Relaxed structures: P4/nmm SnO(001) on I4/mmm Ca2ZnN2(001)

4 cells of SnO(001) on 5 of Ca2ZnN2(001), with [010] along [2-10]; the film is strained by +4.9% and +4.9% in the plane and −2.3% along its normal. The learned potential PET-MAD placed the film on the substrate, for up to three pairs of terminations. DFT then relaxed up to 6 Å on each side of the interface, with the rest of the substrate held and the rest of the film rigid, and the same atoms of each slab alone.

The strained slab of P4/nmm SnO(001) alone (40 O and 40 Sn atoms), relaxed in r2SCAN+rVV10:
80
Lattice="3.5633 7.1265 0 -7.1265 3.5633 0 0 0 34.56" pbc="T T F"
Sn -2.778 2.646 6.811
Sn -6.342 4.429 6.811
Sn -0.997 6.21 6.811
Sn -4.56 7.99 6.811
O -0.997 1.754 7.904
O -4.56 3.537 7.904
O -1.889 4.428 7.904
O 0.784 5.317 7.904
O -5.451 6.209 7.904
O -2.779 7.1 7.905
O -0.106 7.991 7.903
O -3.668 9.772 7.903
Sn -0.107 3.536 8.993
Sn -3.67 5.319 8.994
Sn 1.675 7.1 8.992
Sn -1.887 8.881 8.993
Sn -2.78 2.64 11.526
Sn -6.343 4.421 11.526
Sn -0.998 6.203 11.526
Sn -4.561 7.984 11.526
O -0.998 1.747 12.618
O -4.561 3.528 12.618
O -1.889 4.42 12.617
O 0.784 5.31 12.618
O -5.453 6.201 12.617
O -2.779 7.092 12.618
O -0.108 7.983 12.617
O -3.671 9.765 12.617
Sn -0.107 3.53 13.708
Sn -3.67 5.311 13.708
Sn 1.675 7.093 13.708
Sn -1.888 8.875 13.708
Sn -2.78 2.64 16.185
Sn -6.343 4.421 16.185
Sn -0.998 6.203 16.185
Sn -4.561 7.984 16.185
O -0.998 1.747 17.277
O -4.561 3.528 17.277
O -1.889 4.42 17.276
O 0.784 5.31 17.277
O -5.453 6.201 17.276
O -2.779 7.092 17.277
O -0.108 7.983 17.276
O -3.671 9.765 17.276
Sn -0.107 3.53 18.367
Sn -3.67 5.311 18.367
Sn 1.675 7.093 18.367
Sn -1.888 8.875 18.367
Sn -2.78 2.64 20.844
Sn -6.343 4.421 20.844
Sn -0.998 6.203 20.844
Sn -4.561 7.984 20.844
O -0.998 1.747 21.936
O -4.561 3.528 21.936
O -1.889 4.42 21.935
O 0.784 5.31 21.936
O -5.453 6.201 21.935
O -2.779 7.092 21.936
O -0.108 7.983 21.935
O -3.671 9.765 21.935
Sn -0.107 3.53 23.026
Sn -3.67 5.311 23.026
Sn 1.675 7.093 23.026
Sn -1.888 8.875 23.026
Sn -2.778 2.655 25.693
Sn -6.341 4.436 25.693
Sn -0.996 6.218 25.693
Sn -4.559 7.999 25.693
O -0.998 1.763 26.791
O -4.561 3.544 26.791
O -1.889 4.433 26.791
O 0.784 5.326 26.791
O -5.452 6.215 26.791
O -2.78 7.107 26.791
O -0.107 7.996 26.791
O -3.671 9.778 26.791
Sn -0.104 3.545 27.885
Sn -3.667 5.327 27.885
Sn 1.678 7.108 27.885
Sn -1.885 8.89 27.885
